Relaxed structures from a DFT study of AlBrCl adsorbed on Al/Sc-terminated Al3Sc(111)

They can include metastable forms and reference structures, such as a clean host or a free molecule. Learned potentials proposed many of the starting structures, and made any amorphous part.

A slab (Al49BrClSc16), relaxed in rev-vdW-DF2 with the first 32 atoms held:
67
Lattice="11.5808 0 0 -5.7904 10.0292 0 0 0 25" pbc="T T F"
Sc 0 0 6
Al 2.895 0 6
Sc 5.79 0 6
Al 8.686 0 6
Al -1.448 2.507 6
Al 1.448 2.507 6
Al 4.343 2.507 6
Al 7.238 2.507 6
Sc -2.895 5.015 6
Al 0 5.015 6
Sc 2.895 5.015 6
Al 5.79 5.015 6
Al -4.343 7.522 6
Al -1.448 7.522 6
Al 1.448 7.522 6
Al 4.343 7.522 6
Al 1.448 0.836 8.364
Al 4.343 0.836 8.364
Al 7.238 0.836 8.364
Al 10.133 0.836 8.364
Sc 0 3.343 8.364
Al 2.895 3.343 8.364
Sc 5.79 3.343 8.364
Al 8.686 3.343 8.364
Al -1.448 5.85 8.364
Al 1.448 5.85 8.364
Al 4.343 5.85 8.364
Al 7.238 5.85 8.364
Sc -2.895 8.358 8.364
Al 0 8.358 8.364
Sc 2.895 8.358 8.364
Al 5.79 8.358 8.364
Sc 2.9 1.671 10.709
Sc 8.685 1.672 10.72
Al -1.429 4.185 10.748
Sc -0.007 6.69 10.706
Sc 5.793 6.682 10.709
Al 1.452 9.174 10.748
Al 0.002 1.689 10.802
Al 5.791 1.702 10.77
Al 1.416 4.163 10.767
Al 4.374 4.161 10.761
Al 7.212 4.163 10.77
Al -2.901 6.726 10.775
Al 2.893 6.721 10.767
Al -4.347 9.196 10.798
Al -1.485 9.178 10.775
Al 4.328 9.183 10.802
Al -1.389 2.604 13.148
Sc -2.891 5.016 13.07
Sc 2.905 5.009 13.051
Al 2.841 9.93 13.149
Sc 0.001 10.024 13.07
Al 7.241 2.505 13.224
Al 1.478 2.554 13.202
Al 0.011 5.012 13.231
Al -4.296 7.521 13.201
Al 1.455 7.513 13.231
Al 4.317 7.472 13.202
Al -2.872 9.989 13.202
Sc 11.567 0.008 13.257
Al 4.374 2.524 13.254
Al 5.792 4.98 13.254
Al -1.455 7.526 13.27
Al 9.689 1.094 15.277
Br -5.698 9.975 16.06
Cl 8.55 1.756 16.939

A slab (Al49BrClSc16), relaxed in rev-vdW-DF2 with the first 32 atoms held:
67
Lattice="11.5808 0 0 -5.7904 10.0292 0 0 0 25" pbc="T T F"
Sc 0 0 6
Al 2.895 0 6
Sc 5.79 0 6
Al 8.686 0 6
Al -1.448 2.507 6
Al 1.448 2.507 6
Al 4.343 2.507 6
Al 7.238 2.507 6
Sc -2.895 5.015 6
Al 0 5.015 6
Sc 2.895 5.015 6
Al 5.79 5.015 6
Al -4.343 7.522 6
Al -1.448 7.522 6
Al 1.448 7.522 6
Al 4.343 7.522 6
Al 1.448 0.836 8.364
Al 4.343 0.836 8.364
Al 7.238 0.836 8.364
Al 10.133 0.836 8.364
Sc 0 3.343 8.364
Al 2.895 3.343 8.364
Sc 5.79 3.343 8.364
Al 8.686 3.343 8.364
Al -1.448 5.85 8.364
Al 1.448 5.85 8.364
Al 4.343 5.85 8.364
Al 7.238 5.85 8.364
Sc -2.895 8.358 8.364
Al 0 8.358 8.364
Sc 2.895 8.358 8.364
Al 5.79 8.358 8.364
Sc 2.898 1.671 10.714
Sc 8.677 1.674 10.713
Sc -0.005 6.695 10.717
Sc 5.787 6.689 10.711
Al -0.003 1.71 10.817
Al 5.789 1.709 10.768
Al -1.43 4.182 10.757
Al 1.421 4.181 10.758
Al 4.365 4.17 10.758
Al 7.206 4.167 10.764
Al -2.902 6.734 10.775
Al 2.894 6.732 10.771
Al -4.347 9.193 10.781
Al -1.481 9.178 10.768
Al 1.469 9.181 10.762
Al 4.334 9.19 10.785
Sc 2.899 5.021 13.061
Sc 8.68 5.02 13.068
Sc -0.004 10.025 13.058
Sc -0.003 0.019 13.232
Al 1.581 2.51 13.179
Al 4.388 2.539 13.223
Al 7.196 2.527 13.238
Al 10.008 2.515 13.164
Al -0.007 4.976 13.204
Al -4.308 7.521 13.202
Al 4.305 7.513 13.209
Al -2.861 9.969 13.177
Al 2.85 9.975 13.176
Al 5.783 5.003 13.252
Al -1.458 7.525 13.267
Al 1.459 7.532 13.251
Al -0.01 2.168 15.25
Br 5.788 9.912 16.044
Cl -0.007 3.488 16.909

A slab (Al49BrClSc16), relaxed in rev-vdW-DF2 with the first 32 atoms held:
67
Lattice="11.5808 0 0 -5.7904 10.0292 0 0 0 25" pbc="T T F"
Sc 0 0 6
Al 2.895 0 6
Sc 5.79 0 6
Al 8.686 0 6
Al -1.448 2.507 6
Al 1.448 2.507 6
Al 4.343 2.507 6
Al 7.238 2.507 6
Sc -2.895 5.015 6
Al 0 5.015 6
Sc 2.895 5.015 6
Al 5.79 5.015 6
Al -4.343 7.522 6
Al -1.448 7.522 6
Al 1.448 7.522 6
Al 4.343 7.522 6
Al 1.448 0.836 8.364
Al 4.343 0.836 8.364
Al 7.238 0.836 8.364
Al 10.133 0.836 8.364
Sc 0 3.343 8.364
Al 2.895 3.343 8.364
Sc 5.79 3.343 8.364
Al 8.686 3.343 8.364
Al -1.448 5.85 8.364
Al 1.448 5.85 8.364
Al 4.343 5.85 8.364
Al 7.238 5.85 8.364
Sc -2.895 8.358 8.364
Al 0 8.358 8.364
Sc 2.895 8.358 8.364
Al 5.79 8.358 8.364
Al 0.013 1.693 10.749
Sc 2.891 1.671 10.705
Sc 8.684 1.677 10.718
Sc 0.001 6.7 10.706
Sc 5.787 6.697 10.707
Al 5.773 1.696 10.75
Al -1.439 4.182 10.799
Al 1.412 4.166 10.774
Al 4.364 4.169 10.765
Al 7.222 4.179 10.802
Al -2.897 6.692 10.803
Al 2.894 6.731 10.768
Al -4.319 9.182 10.769
Al -1.481 9.179 10.775
Al 1.469 9.188 10.766
Al 4.315 9.184 10.768
Sc 0.001 0.008 13.075
Sc 5.787 0.006 13.069
Al -1.337 2.519 13.142
Al 7.126 2.51 13.148
Sc 2.893 5.029 13.057
Al 8.679 0 13.212
Al 1.463 2.521 13.239
Al 4.333 2.528 13.226
Al 0.04 5.02 13.194
Al 5.734 5.015 13.185
Al -4.328 7.574 13.201
Al -1.455 7.562 13.217
Sc 8.685 5.005 13.267
Al 4.324 7.545 13.264
Al 1.468 7.558 13.257
Al -2.901 10.018 13.25
Al 8.694 2.828 15.268
Cl 8.675 4.985 15.915
Br 8.703 1.452 17.084

A slab (Al49BrClSc16), relaxed in rev-vdW-DF2 with the first 32 atoms held:
67
Lattice="11.5808 0 0 -5.7904 10.0292 0 0 0 25" pbc="T T F"
Sc 0 0 6
Al 2.895 0 6
Sc 5.79 0 6
Al 8.686 0 6
Al -1.448 2.507 6
Al 1.448 2.507 6
Al 4.343 2.507 6
Al 7.238 2.507 6
Sc -2.895 5.015 6
Al 0 5.015 6
Sc 2.895 5.015 6
Al 5.79 5.015 6
Al -4.343 7.522 6
Al -1.448 7.522 6
Al 1.448 7.522 6
Al 4.343 7.522 6
Al 1.448 0.836 8.364
Al 4.343 0.836 8.364
Al 7.238 0.836 8.364
Al 10.133 0.836 8.364
Sc 0 3.343 8.364
Al 2.895 3.343 8.364
Sc 5.79 3.343 8.364
Al 8.686 3.343 8.364
Al -1.448 5.85 8.364
Al 1.448 5.85 8.364
Al 4.343 5.85 8.364
Al 7.238 5.85 8.364
Sc -2.895 8.358 8.364
Al 0 8.358 8.364
Sc 2.895 8.358 8.364
Al 5.79 8.358 8.364
Sc 2.887 1.674 10.712
Sc 8.688 1.671 10.713
Sc -0.004 6.688 10.71
Sc 5.786 6.695 10.715
Al -0.002 1.709 10.768
Al 5.788 1.708 10.818
Al -1.426 4.17 10.758
Al 1.416 4.167 10.764
Al 4.361 4.182 10.758
Al 7.211 4.181 10.758
Al -2.896 6.733 10.772
Al 2.888 6.735 10.776
Al -4.321 9.182 10.762
Al -1.456 9.189 10.787
Al 1.444 9.192 10.783
Al 4.31 9.178 10.768
Sc -2.891 5.022 13.061
Sc 2.889 5.021 13.069
Sc 5.787 10.025 13.058
Sc 5.787 0.018 13.237
Al -1.403 2.539 13.222
Al 1.406 2.527 13.238
Al 4.219 2.518 13.164
Al 7.369 2.514 13.179
Al -0.008 5.002 13.249
Al 5.784 4.976 13.204
Al -4.332 7.531 13.25
Al -1.482 7.514 13.215
Al 1.479 7.522 13.209
Al -2.94 9.975 13.177
Al 2.928 9.969 13.178
Al 4.333 7.524 13.265
Al 5.779 2.148 15.246
Cl 5.787 0.002 15.903
Br 5.777 3.545 17.045
